Crystal record: BiNS2F6 (Cmmm)

This crystal was built from BiNO2F6 (Cmmm; itself a constructed crystal) by replacing O by S.

How was it computed?
Structure relaxed by HSE06+D3 in the program VASP. Also run on that structure: HLE17 (VASP) and the hybrid PBE0 (VASP). Relaxed separately: r2SCAN+D3(BJ) (VASP).

Computing times, on virtual CPUs of a shared Intel Xeon server
Method | k-points | One run
HSE06+D3 (VASP) | 3×3×3 | 9.5 min on 8 CPUs
r2SCAN+D3(BJ) (VASP) | 5×5×4 | 3.6 min on 2 CPUs
HLE17 (VASP) | 5×5×4 | 5 min on 2 CPUs
PBE0 (VASP) | 3×3×3 | 3.3 min on 8 CPUs
One run is the wall time to compute the 10-atom cell from scratch, at fixed geometry with those k-points, plus any analysis of its bands, orbitals and charges, which differs between methods. Semilocal runs correct the energies, forces and stresses of HSE06+D3 (VASP) for a coarse k-mesh, and a single run's time leaves them out.

The PBE0 k-mesh misses a band edge, which was reached by a step of 0.69 eV along the r2SCAN+D3(BJ) bands. Spin-orbit coupling is left out of the properties listed below, though the crystal holds Bi. The formation energy's elemental references include the S8 molecule. HSE06+D3 (VASP): In tests on layered crystals, this functional mostly had a layer's own lattice within 1%, but put the layers 2 to 3% too far apart. HLE17 is the meta-GGA TPSS with its exchange raised by a quarter and its correlation halved, for band gaps. PBE0 is a global hybrid on PBE. PBE0 typically makes a semiconductor's gap 0.5 eV too wide. The HSE06+D3 k-mesh is coarse, which can put its gap about 0.05 eV off.

What does the calculation predict?
Property | HSE06+D3 | r2SCAN+D3(BJ) | HLE17 | PBE0
Band gap (eV) | 3.06 | 2.09 | 2.29 | 3.73
Formation energy (eV/atom) | n/a | −1.351 | n/a | n/a
Volume per atom (Å³) | 18.47 | 16.82 | n/a | n/a

In Quantum ESPRESSO, rev-vdW-DF2 gives a volume per atom of 17.72 Å³ (while in VASP it gives 17.31 Å³). Local-orbital LDA in the program SIESTA disagrees on the band gap, giving 0.41 eV.

Where are the atoms?
data_BiNS2F6
_symmetry_space_group_name_H-M 'Cmmm'
_symmetry_Int_Tables_number 65
_cell_length_a 7.647
_cell_length_b 7.762
_cell_length_c 6.225
_cell_angle_alpha 90
_cell_angle_beta 90
_cell_angle_gamma 90
loop_
_atom_site_label
_atom_site_fract_x
_atom_site_fract_y
_atom_site_fract_z
N1 0 0.5 0.5
S1 0 0.3105 0.5
F1 0 0.2563 0
F2 0.1787 0 0.2353
Bi1 0 0 0

Bi has 6 F at 1.99 to 2.00 Å.